Relaxed structures: Fm-3m Au(110) on P63/mmc MnBi(10-10)

2 cells of Au(110) on 1 of MnBi(10-10), with [001] along [1-210]; the film is strained by +4.1% and +3.1% in the plane and −3.5% along its normal. The learned potential PET-MAD placed the film on the substrate, for up to three pairs of terminations. DFT then relaxed up to 6 Å on each side of the interface, with the rest of the substrate held and the rest of the film rigid, and the same atoms of each slab alone.

The interface (Au16Bi8Mn8), relaxed in r2SCAN+rVV10:
32
Lattice="4.28 0 0 0 5.9977 0 0 0 38.4" pbc="T T F"
Bi 0 1.499 6.807
Mn 2.14 0 8.043
Mn 2.14 2.999 8.043
Bi 0 4.498 9.278
Bi 2.14 1.499 10.514
Mn 0 0 11.749
Mn 0 2.999 11.749
Bi 2.14 4.498 12.985
Bi 0 1.499 14.22
Mn 2.139 2.991 15.501
Mn 2.14 5.976 15.457
Bi 4.279 4.522 16.772
Bi 2.138 1.423 17.956
Mn 4.278 2.91 19.164
Mn 4.278 0.102 19.404
Bi 2.138 4.377 20.2
Au 4.278 1.757 21.553
Au 4.278 4.925 22.046
Au 2.134 3.286 23.111
Au 2.135 0.404 23.18
Au 4.268 1.829 24.502
Au 4.257 4.806 24.745
Au 2.115 0.356 26.003
Au 2.116 3.254 25.975
Au 4.251 1.803 27.444
Au 4.251 4.802 27.444
Au 2.11 0.302 28.766
Au 2.11 3.301 28.766
Au 4.251 1.799 30.383
Au 4.251 4.798 30.383
Au 2.113 0.299 31.487
Au 2.113 3.298 31.487

The strained slab of Fm-3m Au(110) alone (Au16), relaxed in r2SCAN+rVV10:
16
Lattice="4.28 0 0 0 5.9977 0 0 0 23.04" pbc="T T F"
Au 4.272 1.87 6.782
Au 4.272 4.873 6.782
Au 2.128 0.366 7.875
Au 2.128 3.365 7.866
Au 4.244 1.822 9.493
Au 4.245 4.819 9.492
Au 2.102 0.321 10.771
Au 2.102 3.32 10.769
Au 4.245 1.825 12.243
Au 4.245 4.823 12.243
Au 2.104 0.324 13.565
Au 2.104 3.323 13.565
Au 4.245 1.821 15.181
Au 4.245 4.82 15.181
Au 2.107 0.321 16.285
Au 2.107 3.32 16.285
